Relaxed structures: amorphous SiO2/HfO2 with an oxide layer of 50% B and 50% W

Each slab has the added oxide between SiO2 below and HfO2 above. Learned potentials melted, quenched and relaxed it. DFT then relaxed only its middle, for up to 12 steps.

A slab (B4Hf24O114Si24W4), relaxed in r2SCAN:
170
Lattice="10.5 0 0 0 10.5 0 0 0 30" pbc="T T F"
O 3.003 5.303 5.414
O 2.218 7.992 5.447
O 0.328 6.162 5.647
O 0.389 10.054 5.684
O 3.007 0.001 5.977
O 3.948 2.685 5.968
Si 1.937 6.441 5.952
O 8.006 0.011 6.105
O 5.602 4.932 6.194
O 9.13 8.247 6.173
Si 1.809 9.397 6.209
Si 4.059 4.326 6.26
O 8.254 5.712 6.412
Si 9.542 6.713 6.525
Si 9.46 9.825 6.468
Si 3.913 1.186 6.686
O 5.473 0.71 6.842
Si 6.841 5.403 7.191
Si 6.946 0.243 7.348
O 2.064 6.485 7.577
O 3.537 4.511 7.74
O 1.465 8.93 7.772
O 6.519 6.773 8.015
O 9.767 10.467 7.958
O 3.166 1.264 8.132
O 10.076 6.903 8.052
O 7.048 4.171 8.247
O 6.835 9.361 8.218
O 7.665 1.368 8.3
Si 1.074 7.456 8.412
Si 9.141 1.09 8.974
Si 6.793 7.977 9.073
O 10.055 2.446 9.21
Si 2.53 0.315 9.269
Si 3.46 4.151 9.289
O 2.109 3.325 9.566
O 4.813 3.291 9.569
O 3.592 9.692 9.641
Si 6.363 3.793 9.679
O 1.192 0.526 9.949
O 1.182 7.314 9.997
O 8.067 7.756 10.049
O 5.545 8.081 10.085
Si 0.592 3.276 10.153
O 3.517 5.509 10.152
O 0.129 4.84 10.326
O 8.89 0.398 10.402
O 6.412 5.176 10.522
O 7.044 2.655 10.613
Si 4.38 8.883 10.815
Si 0.599 6.208 11.081
O 0.684 2.689 11.648
Si 3.413 6.184 11.626
O 3.477 7.795 11.558
Si 8.393 7.645 11.657
O 9.829 6.89 11.808
O 4.902 9.951 11.901
Si 8.956 0.204 11.994
O 2.767 0.952 12.056
Si 6.31 5.405 12.127
O 1.865 5.884 12.086
Si 6.803 2.443 12.223
O 8.457 9.164 12.267
O 7.242 6.722 12.4
Si 1.231 1.43 12.49
O 4.714 5.656 12.483
O 10.479 0.373 12.585
O 5.303 1.893 12.598
Si 4.235 0.678 12.726
O 7.941 1.346 12.657
O 6.828 3.994 12.819
O 1.568 2.003 13.956
O 3.965 0.276 14.29
O 8.837 7.685 14.691
O 3.308 7.971 14.754
O 5.851 9.061 15.083
B 1.76 2.352 15.229
O 6.365 6.146 15.248
B 9.706 8.343 15.483
W 3.984 9.326 15.527
O 0.506 7.854 15.629
O 6.295 2.507 15.721
O 2.966 2.934 15.699
Hf 7.256 7.926 15.871
B 5.83 5.349 16.056
O 0.798 2.257 16.175
O 9.11 9.317 16.28
B 7.446 2.663 16.494
O 1.463 5.306 16.574
O 2.557 9.841 16.615
Hf 4.632 2.459 16.723
O 7.801 3.963 16.79
O 5.028 4.793 16.874
O 8.084 1.57 17.022
O 4.897 0.488 17.065
W 1.154 7 17.152
O 4.721 8.46 17.186
O 7.954 6.758 17.532
Hf 1.52 3.473 17.574
O 7.005 8.97 17.693
Hf 8.631 10.418 17.972
O 2.766 1.708 18.138
O 2.685 7.201 18.075
O 0.494 8.627 18.075
O 10.135 3.6 18.183
Hf 8.622 4.899 18.327
O 10.41 6.279 18.307
O 5.684 2.902 18.432
W 5.295 9.752 18.402
O 3.36 4.115 18.497
Hf 1.671 10.327 18.542
O 10.374 0.835 18.562
O 6.757 0.359 18.932
O 6.621 5.466 19.068
W 4.965 4.71 19.167
O 3.566 9.725 19.152
Hf 7.335 7.549 19.359
O 8.798 8.895 19.563
O 1.409 3.407 19.814
O 8.274 3.495 19.809
O 5.492 8.392 19.765
Hf 10.101 2.392 19.934
Hf 10.446 7.657 19.985
Hf 6.732 2.073 20.062
Hf 3.137 2.351 20.065
Hf 3.137 7.82 20.066
O 4.398 6.109 20.183
O 1.494 8.996 20.227
O 8.724 6.347 20.297
O 1.664 1.008 20.455
O 4.903 1.118 20.481
O 8.533 1.093 20.492
O 1.587 6.477 20.487
O 5.02 3.682 20.628
O 3.27 2.242 22.12
O 6.767 2.242 22.116
O 10.268 2.244 22.117
O 3.27 7.489 22.103
O 6.774 7.493 22.102
O 10.277 7.49 22.101
O 3.273 4.96 22.303
O 6.772 4.963 22.295
O 10.272 4.962 22.301
O 3.272 10.214 22.307
O 6.77 10.216 22.311
O 10.273 10.216 22.305
Hf 1.522 0.831 22.599
Hf 5.021 0.831 22.603
Hf 8.522 0.831 22.6
Hf 1.523 6.077 22.583
Hf 5.022 6.079 22.582
Hf 8.522 6.08 22.581
Hf 3.272 3.495 23.701
Hf 6.771 3.498 23.697
Hf 10.27 3.496 23.699
Hf 3.271 8.738 23.691
Hf 6.772 8.74 23.693
Hf 10.274 8.739 23.689
O 1.517 2.197 24.074
O 5.023 2.2 24.077
O 8.52 2.202 24.072
O 1.522 4.64 24.117
O 5.023 4.644 24.117
O 8.519 4.646 24.115
O 1.522 7.441 24.059
O 5.025 7.446 24.054
O 8.524 7.447 24.054
O 1.522 9.883 24.121
O 5.018 9.887 24.126
O 8.525 9.888 24.121

A slab (B4Hf24O114Si24W4), relaxed in r2SCAN:
170
Lattice="10.5 0 0 0 10.5 0 0 0 30" pbc="T T F"
O 7.656 1.917 5.538
O 2.867 2.865 5.503
O 5.545 3.432 5.47
O 0.218 3.483 5.465
O 0.972 0.906 5.601
O 0.403 8.743 5.658
O 8.999 10.304 5.658
O 10.279 6.094 5.776
O 8.203 4.44 5.874
Si 1.363 2.436 5.992
Si 7.058 3.302 6.086
Si 9.795 4.607 6.225
O 2.228 7.192 6.188
Si 0.024 10.211 6.18
Si 4.264 2.882 6.349
Si 7.805 0.562 6.403
Si 0.621 7.326 6.399
O 6.435 10.212 6.399
O 4.045 9.175 6.648
O 4.459 1.349 6.878
Si 3.308 7.849 7.197
Si 5.028 10.358 7.181
O 4.31 6.599 7.487
O 1.403 2.57 7.613
O 4.238 3.925 7.606
O 6.815 3.069 7.657
O 10.083 4.404 7.837
O 0.079 10.281 7.817
O 8.265 0.832 7.948
O 2.075 5.135 8.018
O 0.199 7.421 7.983
Si 3.682 5.298 8.24
Si 1.043 3.939 8.413
O 2.537 8.238 8.585
O 5.268 10.115 8.76
Si 9.358 0.05 8.869
Si 6.473 3.217 9.19
Si 1.137 7.771 9.259
O 8.666 9.132 9.279
O 6.532 4.795 9.539
O 5.077 2.543 9.68
O 3.927 5.602 9.817
O 1.198 3.586 9.957
O 7.6 2.495 10.105
O 9.838 0.882 10.178
O 1.241 6.475 10.245
O 0.658 8.91 10.324
Si 5.196 9.652 10.306
O 7.798 6.851 10.377
O 4.463 8.215 10.43
Si 7.979 8.452 10.577
Si 6.987 5.55 10.899
O 6.676 9.351 10.89
Si 4.336 6.693 10.969
O 4.501 0.392 11.114
Si 4.652 2.021 11.162
O 3.266 2.799 11.549
Si 1.727 3.366 11.468
Si 7.505 2.775 11.7
O 5.686 6.14 11.659
Si 10.072 1.195 11.766
Si 1.625 6.357 11.828
O 8.963 8.544 11.845
Si 0.049 8.818 11.849
O 7.703 4.413 11.854
O 0.731 2.264 12.081
O 5.949 2.393 12.144
O 3.174 6.724 12.079
O 1.477 4.79 12.24
O 8.67 1.847 12.358
O 0.123 10.32 12.476
O 0.763 7.539 12.586
O 5.261 9.039 13.748
O 3.794 1.081 14
B 4.523 2.005 14.69
O 4.278 3.308 14.903
W 4.562 10.025 14.932
O 5.543 1.303 15.36
O 2.891 9.367 15.449
B 4.971 3.993 15.887
O 4.952 5.35 15.956
O 7.867 6.091 15.973
O 10.303 5.674 16.274
B 9.054 6.368 16.474
O 5.455 9.721 16.474
O 0.572 10.488 16.691
O 5.745 3.36 16.866
O 1.645 7.837 17.103
W 2.028 9.751 17.115
Hf 6.424 5.508 17.283
O 3.27 0.67 17.382
O 9.335 7.324 17.444
Hf 5.669 1.12 17.483
W 0.814 6.287 17.723
O 2.243 5.237 17.842
O 7.464 0.678 17.96
O 8.12 4.598 18.11
O 6.869 7.043 18.59
O 1.968 9.73 19.034
O 10.481 5.119 19.089
O 5.188 5.301 19.06
O 4.996 10.21 19.117
O 4.802 2.357 19.165
O 0.473 7.415 19.286
Hf 8.727 7.839 19.34
O 2.267 2.612 19.356
O 9.88 2.623 19.407
O 9.572 9.692 19.376
Hf 3.275 0.861 19.584
Hf 8.614 0.973 19.571
O 7.496 2.713 19.604
Hf 3.384 4.345 19.59
W 8.658 4.213 19.758
O 2.84 6.332 20.1
O 8.449 6.068 20.274
Hf 6.271 6.279 20.504
O 7.121 8.239 20.711
B 3.154 7.432 20.815
Hf 0.621 9.547 20.821
O 7.092 0.701 20.904
Hf 0.827 2.573 20.888
Hf 5.903 2.619 20.889
Hf 0.742 6.105 20.897
Hf 5.801 9.709 20.861
O 7.073 4.423 21.013
O 1.84 0.751 21.051
O 1.846 4.356 21.052
O 4.482 7.777 21.126
O 9.864 0.843 21.324
O 4.498 4.117 21.29
O 2.065 8.057 21.343
O 4.504 0.9 21.353
O 9.861 4.27 21.363
O 9.884 7.9 21.363
O 0.49 2.605 22.989
O 5.739 2.604 22.987
O 0.492 6.106 22.99
O 5.742 6.106 22.989
O 0.491 9.604 22.989
O 5.741 9.604 22.99
O 3.212 2.603 23.184
O 8.463 2.602 23.183
O 3.212 6.101 23.184
O 8.463 6.102 23.185
O 3.213 9.6 23.185
O 8.462 9.602 23.185
Hf 4.326 0.852 23.472
Hf 9.576 0.852 23.471
Hf 4.326 4.351 23.472
Hf 9.578 4.351 23.473
Hf 4.327 7.851 23.474
Hf 9.577 7.853 23.473
Hf 1.74 2.6 24.573
Hf 6.99 2.6 24.573
Hf 1.74 6.1 24.575
Hf 6.991 6.1 24.574
Hf 1.741 9.599 24.574
Hf 6.991 9.6 24.573
O 0.445 0.854 24.946
O 5.694 0.855 24.945
O 0.444 4.354 24.947
O 5.695 4.354 24.945
O 0.444 7.856 24.949
O 5.694 7.854 24.948
O 2.886 0.85 24.995
O 8.136 0.85 24.995
O 2.886 4.35 24.998
O 8.136 4.35 24.997
O 2.885 7.848 24.997
O 8.135 7.85 24.997

A slab (B4Hf24O114Si24W4), relaxed in r2SCAN:
170
Lattice="10.5 0 0 0 10.5 0 0 0 30" pbc="T T F"
O 1.528 5.65 5.425
O 10.086 7.745 5.524
O 2.357 2.89 5.627
O 7.409 8.107 5.613
O 4.692 8.739 5.566
O 2.846 0.21 5.674
O 0.362 1.265 5.7
O 3.949 4.829 6.05
O 2.122 8.178 6.045
Si 0.961 7.053 6.107
O 8.904 10.155 6.094
Si 1.901 1.433 6.188
Si 2.369 4.428 6.18
Si 8.849 8.543 6.246
O 8.444 2.309 6.326
O 6.804 4.389 6.339
Si 3.306 9.261 6.272
Si 5.981 8.136 6.376
Si 9.491 1.085 6.546
Si 5.364 5.053 6.82
O 5.612 6.641 6.86
Si 8.04 3.655 7.149
O 9.398 4.539 7.401
O 1.598 4.3 7.636
O 0.579 6.617 7.624
O 6.166 9.104 7.684
O 1.927 1.31 7.821
O 8.875 8.168 7.82
O 3.611 9.394 7.872
O 9.86 1.13 8.133
Si 0.256 5.11 8.139
O 5.057 4.369 8.251
O 7.438 3.297 8.626
Si 4.966 9.235 8.763
Si 0.757 1.27 8.938
Si 6.073 3.778 9.352
Si 8.916 8.173 9.408
O 4.959 7.848 9.613
O 0.058 5.143 9.74
O 0.856 2.577 9.876
O 5.118 10.411 9.858
O 0.815 0.067 10.021
O 10.428 8.014 9.972
O 8.294 9.555 9.982
O 8.017 6.988 10.071
O 5.352 2.599 10.175
O 6.311 4.957 10.411
O 2.548 7.939 10.413
Si 4.049 7.721 10.948
Si 1.094 7.92 11.083
O 3.005 3.091 11.309
Si 1.445 2.747 11.383
Si 0.047 5.277 11.365
Si 5.226 10.331 11.492
Si 0.479 0.084 11.628
Si 4.535 2.675 11.576
O 4.236 6.252 11.591
Si 8.205 9.711 11.6
Si 8.026 6.763 11.701
Si 5.564 5.34 11.799
O 0.976 6.508 11.847
O 4.462 8.96 11.939
O 9.407 0.21 12.016
O 9.083 5.574 11.962
O 6.762 10.284 11.972
O 0.611 3.939 12.057
O 1.004 9.149 12.147
O 4.589 1.167 12.168
O 1.233 1.378 12.231
O 8.433 8.239 12.286
O 5.16 3.903 12.47
O 6.667 6.316 12.457
O 7.078 1.472 14.442
O 4.654 6.995 14.914
O 7.066 7.374 15.071
B 5.776 7.479 15.495
O 8.996 6.192 15.742
B 8.068 7.171 15.998
W 7.204 1.16 16.064
O 1.163 2.072 16.117
O 2.761 9.878 16.331
O 8.834 0.417 16.353
O 2.541 4.735 16.404
O 10.457 4.526 16.515
O 5.373 4.867 16.547
O 5.624 0.448 16.621
B 9.941 5.818 16.672
Hf 3.99 6.277 16.666
B 1.916 8.866 16.738
O 5.485 7.853 16.821
O 0.548 9.11 16.79
O 7.258 2.695 16.88
W 1.411 3.547 17.097
O 8.091 7.863 17.172
Hf 0.191 0.564 17.288
O 2.439 7.713 17.258
Hf 3.821 0.453 17.609
O 3.152 2.439 17.687
O 10.378 6.535 17.706
Hf 6.337 4.141 17.997
O 10.225 2.51 18.181
Hf 9.685 8.207 18.543
O 1.851 0.369 18.588
O 6.832 5.91 18.639
O 4.331 6.689 18.697
Hf 6.368 7.846 18.679
O 9.825 10.392 18.941
O 1.676 3.832 18.969
O 8.24 4.125 18.983
O 4.382 9.445 18.982
O 7.432 9.497 18.98
O 4.66 4.104 19.131
O 4.679 1.533 19.336
Hf 2.855 7.968 19.485
O 0.944 8.447 19.575
W 3.227 2.921 19.662
W 9.39 2.869 19.827
O 8.68 7.267 19.926
O 7.903 1.853 20.118
Hf 0.98 10.428 20.514
Hf 7.858 5.621 20.621
Hf 8.105 10.412 20.6
O 10.482 1.731 20.715
Hf 4.692 5.684 20.676
O 6.148 7.085 20.698
Hf 4.474 0.117 20.76
O 2.704 1.552 20.774
O 3.042 6.78 20.932
O 9.58 4.245 21.047
O 3.13 4.054 21.085
O 2.822 9.473 21.075
O 6.304 4.413 21.206
O 6.249 9.874 21.213
O 9.778 9.549 21.258
O 1.05 0.235 22.827
O 4.551 0.234 22.829
O 8.053 0.236 22.828
O 1.053 5.483 22.826
O 4.552 5.484 22.824
O 8.051 5.486 22.826
O 1.056 2.958 23.023
O 4.554 2.957 23.023
O 8.054 2.959 23.022
O 1.058 8.209 23.024
O 4.554 8.207 23.024
O 8.054 8.209 23.023
Hf 2.805 4.072 23.311
Hf 6.304 4.073 23.31
Hf 9.805 4.072 23.309
Hf 2.807 9.322 23.314
Hf 6.304 9.323 23.313
Hf 9.806 9.322 23.311
Hf 1.054 1.486 24.412
Hf 4.554 1.487 24.413
Hf 8.055 1.487 24.411
Hf 1.055 6.736 24.411
Hf 4.554 6.735 24.411
Hf 8.053 6.737 24.41
O 2.802 0.194 24.783
O 6.304 0.194 24.783
O 9.805 0.19 24.783
O 2.805 2.635 24.84
O 6.305 2.634 24.837
O 9.804 2.632 24.834
O 2.806 5.444 24.78
O 6.302 5.443 24.781
O 9.803 5.441 24.781
O 2.805 7.884 24.842
O 6.304 7.884 24.839
O 9.805 7.88 24.834

A slab (B4Hf24O114Si24W4), relaxed in r2SCAN:
170
Lattice="10.5 0 0 0 10.5 0 0 0 30" pbc="T T F"
O 2.196 9.582 5.335
O 3.457 1.497 5.474
O 4.907 9.695 5.494
O 2.229 6.995 5.62
O 3.56 4.339 5.717
O 10.252 8.343 5.851
Si 3.481 10.419 5.905
Si 1.383 8.343 6.054
O 7.583 8.795 6.105
Si 3.714 2.834 6.404
Si 2.72 5.62 6.384
O 10.402 2.577 6.615
Si 6.082 9.27 6.57
O 9.355 0.16 6.69
O 1.267 4.969 6.705
Si 9.071 9.065 6.761
O 5.261 2.635 6.925
O 6.335 0.138 7.385
Si 0.986 3.529 7.379
O 5.471 8.047 7.434
Si 9.438 1.567 7.471
O 2.467 2.821 7.501
O 3.37 10.364 7.546
O 7.912 2.169 7.624
O 3.667 6.087 7.63
Si 6.341 1.71 7.741
O 1.453 8.596 7.66
O 9.073 8.654 8.35
Si 4.519 7.212 8.443
Si 2.511 9.425 8.564
O 0.241 3.894 8.752
O 10.253 1.353 8.865
O 9.43 6.233 9.091
O 3.45 8.221 9.154
O 5.801 1.515 9.276
O 5.534 6.744 9.609
Si 9.879 4.824 9.705
Si 9.341 7.744 9.68
O 1.664 10.272 9.677
O 6.316 9.249 9.887
Si 0.536 0.842 10.167
Si 5.812 0.215 10.283
O 8.53 4.21 10.377
O 0.215 7.977 10.627
Si 6.426 7.605 10.743
O 8.1 7.893 10.68
O 0.485 5.06 10.845
O 4.294 10.422 10.891
O 1.28 2.06 10.975
O 9.917 0.309 11.271
O 6.7 0.862 11.496
O 6.855 6.1 11.611
Si 7.792 4.82 11.732
O 2.694 8.357 11.787
O 5.358 8.165 11.943
Si 1.158 7.893 11.96
Si 4.099 9.179 11.95
O 6.87 3.578 12.271
Si 0.244 5.108 12.417
Si 6.886 2.003 12.601
Si 1.499 2.352 12.556
O 9.138 5.084 12.727
Si 9.613 0.708 12.828
O 0.996 6.496 12.803
O 3.041 2.059 12.96
O 1.092 3.855 13.037
O 8.405 1.727 13.128
O 0.632 8.925 13.118
O 0.511 1.345 13.381
O 4.02 10.046 13.377
O 5.629 1.74 13.65
Si 4.135 1.125 13.693
O 9.195 9.956 13.836
B 10.079 8.956 13.929
O 9.915 7.991 14.962
O 3.684 1.29 15.308
O 8.166 3.495 15.431
O 0.785 5.722 15.733
O 10.45 2.727 15.814
B 1.942 5.085 15.82
O 3.186 5.789 15.884
O 2.105 3.75 16.031
O 6.076 5.838 16.147
B 9.152 2.903 16.176
B 1.197 2.76 16.308
W 10.167 7.138 16.525
O 3.41 9.571 16.823
O 8.983 5.712 16.947
W 3.411 0.753 17.03
Hf 7.453 4.511 16.953
W 4.528 5.735 17.117
O 1.708 1.808 17.194
O 1.182 7.713 17.34
O 8.727 2.754 17.485
O 9.04 8.147 17.527
O 5.223 4.095 17.625
O 4.98 1.331 17.711
O 5.076 7.433 17.794
O 3.466 5.726 18.693
O 2.836 0.581 18.97
O 7.221 3.971 19.114
O 10.457 6.477 19.231
O 10.45 1.18 19.262
O 7.145 1.396 19.299
Hf 5.476 2.575 19.275
O 0.126 3.712 19.322
O 7.036 6.635 19.292
O 6.831 9.071 19.281
Hf 1.643 7.717 19.401
O 0.054 8.967 19.431
Hf 8.887 2.456 19.54
O 3.489 3.217 19.45
O 3.648 8.519 19.493
Hf 1.666 2.282 19.559
W 5.459 7.828 19.578
Hf 8.841 7.753 19.55
O 5.099 1.02 20.678
Hf 3.472 4.872 20.671
Hf 3.436 10.266 20.744
Hf 6.997 0.019 20.786
Hf 0.07 5.115 20.754
Hf 7.112 5.161 20.785
O 1.902 6.222 20.776
O 5.145 6.401 20.76
Hf 10.496 10.391 20.825
O 8.806 6.278 21.046
O 1.766 1.034 21.147
O 8.772 1.039 21.121
O 5.385 3.838 21.102
O 1.774 3.739 21.245
O 8.746 3.765 21.204
O 1.78 8.961 21.201
O 5.324 9.005 21.218
O 8.674 9.023 21.178
O 0.02 4.902 22.895
O 3.519 4.901 22.897
O 7.022 4.902 22.896
O 3.517 10.149 22.877
O 7.019 10.15 22.879
O 0.02 10.15 22.878
O 0.022 2.379 23.087
O 3.525 2.376 23.086
O 7.024 2.378 23.088
O 0.02 7.623 23.078
O 3.522 7.624 23.08
O 7.021 7.623 23.079
Hf 1.773 3.493 23.382
Hf 5.273 3.492 23.383
Hf 8.772 3.494 23.382
Hf 1.771 8.741 23.362
Hf 5.272 8.741 23.362
Hf 8.772 8.739 23.362
Hf 0.022 0.904 24.465
Hf 3.522 0.902 24.465
Hf 7.023 0.904 24.466
Hf 0.021 6.16 24.475
Hf 3.521 6.161 24.476
Hf 7.021 6.16 24.477
O 1.773 10.115 24.83
O 5.27 10.115 24.829
O 8.774 10.113 24.83
O 1.773 2.054 24.902
O 5.274 2.053 24.904
O 8.773 2.053 24.904
O 1.769 4.868 24.851
O 5.271 4.869 24.851
O 8.77 4.868 24.851
O 1.77 7.31 24.895
O 5.271 7.311 24.897
O 8.771 7.309 24.897

A slab (B4Hf24O114Si24W4), relaxed in r2SCAN:
170
Lattice="10.5 0 0 0 10.5 0 0 0 30" pbc="T T F"
O 2.8 1.732 5.343
O 3.78 4.45 5.436
O 2.109 9.531 5.576
O 5.702 6.305 5.691
O 2.849 6.98 5.768
Si 3.501 2.99 6.125
Si 4.111 5.93 6.087
O 8.087 7.658 6.162
Si 2.239 0.499 6.274
Si 1.842 8.138 6.417
O 0.204 7.961 6.474
O 4.866 2.257 6.615
O 8.111 5.045 6.564
Si 7.133 6.383 6.563
O 0.777 1.049 6.701
O 9.102 10.183 6.679
Si 9.228 8.556 6.931
O 8.94 2.442 6.989
Si 9.775 1.052 7.288
O 2.535 3.349 7.39
O 3.264 0.193 7.555
Si 8.142 3.76 7.589
O 4.159 5.885 7.711
O 6.579 3.515 7.867
O 2.259 8.384 7.986
Si 5.511 2.351 8.09
O 6.653 6.576 8.106
O 4.837 8.443 8.12
Si 3.508 9.333 8.449
O 8.918 8.432 8.522
Si 5.133 6.892 8.554
O 6.283 1.079 8.736
O 9.939 0.973 8.908
Si 2.794 3.078 8.959
O 8.663 4.085 9.1
O 4.367 2.756 9.159
O 1.891 1.826 9.387
O 2.428 4.34 9.866
Si 0.547 1.244 10.035
O 3.626 9.757 9.979
O 4.87 6.772 10.133
Si 8.43 8.666 10.071
Si 6.848 0.921 10.271
O 7.856 10.165 10.29
O 7.21 7.701 10.502
Si 7.987 3.828 10.566
O 7.693 2.224 10.738
O 6.482 4.43 10.806
O 0.96 10.395 10.822
O 10.492 2.288 11.146
O 5.527 0.686 11.216
O 9.562 8.33 11.188
Si 5.839 7.423 11.284
Si 4.375 10.049 11.384
Si 2.506 4.428 11.477
O 8.985 4.622 11.571
O 1.226 5.358 11.832
O 3.984 4.869 11.906
O 5.147 8.73 11.902
Si 5.585 4.823 12.104
O 2.27 2.992 12.218
Si 1.524 10.225 12.339
O 3.143 10.374 12.389
Si 10.253 5.053 12.492
O 6.019 6.345 12.473
Si 0.769 2.471 12.58
Si 10.021 8.086 12.731
O 0.999 8.789 12.867
O 9.924 6.51 13.124
O 0.902 0.981 13.214
O 5.905 3.781 13.313
O 0.015 3.674 13.374
O 9.084 8.877 13.816
O 4.502 1.638 14.518
W 5.319 3.18 14.999
O 4.295 9.894 15.076
B 3.749 0.625 15.173
O 4.236 4.624 15.202
O 7.848 0.305 15.285
W 9.144 9.736 15.502
O 6.942 2.885 15.67
O 3.208 7.869 15.714
O 0.34 8.065 15.673
O 2.661 1.005 15.824
O 0.025 0.305 15.904
O 9.878 4.789 15.943
B 4.27 8.764 15.86
O 1.772 5.784 16.733
O 5.269 8.522 16.727
W 1.629 7.7 16.766
O 4.819 2.93 16.936
O 2.013 3.296 16.978
O 8.691 8.941 17.046
W 0.33 4.183 17.239
Hf 3.621 4.842 17.195
Hf 1.302 1.119 17.267
O 2.135 9.474 17.438
O 10.207 2.479 17.493
O 5.6 5.577 17.514
Hf 6.649 2.401 17.775
O 7.489 4.121 18.071
B 6.831 5.295 18.092
O 3.526 6.734 18.405
O 0.759 7.681 18.399
Hf 5.459 7.618 18.483
O 7.594 0.822 18.672
O 7.302 6.396 18.746
O 0.007 5.103 18.773
O 0.202 0.137 18.875
O 3.434 4.239 19.064
Hf 8.718 9.496 19.059
O 3.733 0.903 19.409
O 6.943 8.709 19.443
Hf 2.036 9.046 19.499
O 4.127 9.115 19.459
O 5.822 2.472 19.622
B 4.486 10.386 19.911
O 1.702 2.339 20.078
O 9.289 7.838 20.137
Hf 3.706 2.766 20.363
Hf 3.529 5.93 20.398
Hf 0.148 6.229 20.433
O 8.956 2.391 20.519
O 5.373 6.888 20.484
O 1.947 7.375 20.583
Hf 0.154 1.335 20.656
Hf 7.261 1.464 20.702
Hf 7.439 7 20.735
O 5.439 0.072 20.883
O 8.747 10.378 20.92
O 4.861 4.443 21.021
O 1.765 4.932 20.981
O 8.795 5.493 21.013
O 1.575 10.205 20.987
O 0.033 3.198 22.541
O 3.534 3.197 22.538
O 7.034 3.196 22.54
O 0.032 8.447 22.538
O 3.534 8.445 22.538
O 7.033 8.446 22.539
O 0.033 0.474 22.735
O 3.534 0.473 22.734
O 7.034 0.474 22.736
O 0.035 5.725 22.732
O 3.534 5.724 22.736
O 7.035 5.723 22.735
Hf 1.783 4.611 23.023
Hf 5.284 4.611 23.023
Hf 8.784 4.611 23.023
Hf 1.783 9.861 23.02
Hf 5.284 9.861 23.023
Hf 8.783 9.862 23.023
Hf 0.034 1.947 24.124
Hf 3.534 1.947 24.122
Hf 7.034 1.948 24.124
Hf 0.034 7.196 24.121
Hf 3.534 7.197 24.123
Hf 7.035 7.196 24.123
O 1.783 0.8 24.546
O 5.284 0.801 24.547
O 8.784 0.802 24.548
O 1.787 3.241 24.495
O 5.28 3.242 24.496
O 8.781 3.243 24.498
O 1.783 6.051 24.548
O 5.285 6.051 24.548
O 8.786 6.05 24.548
O 1.782 8.492 24.494
O 5.283 8.491 24.496
O 8.783 8.491 24.496
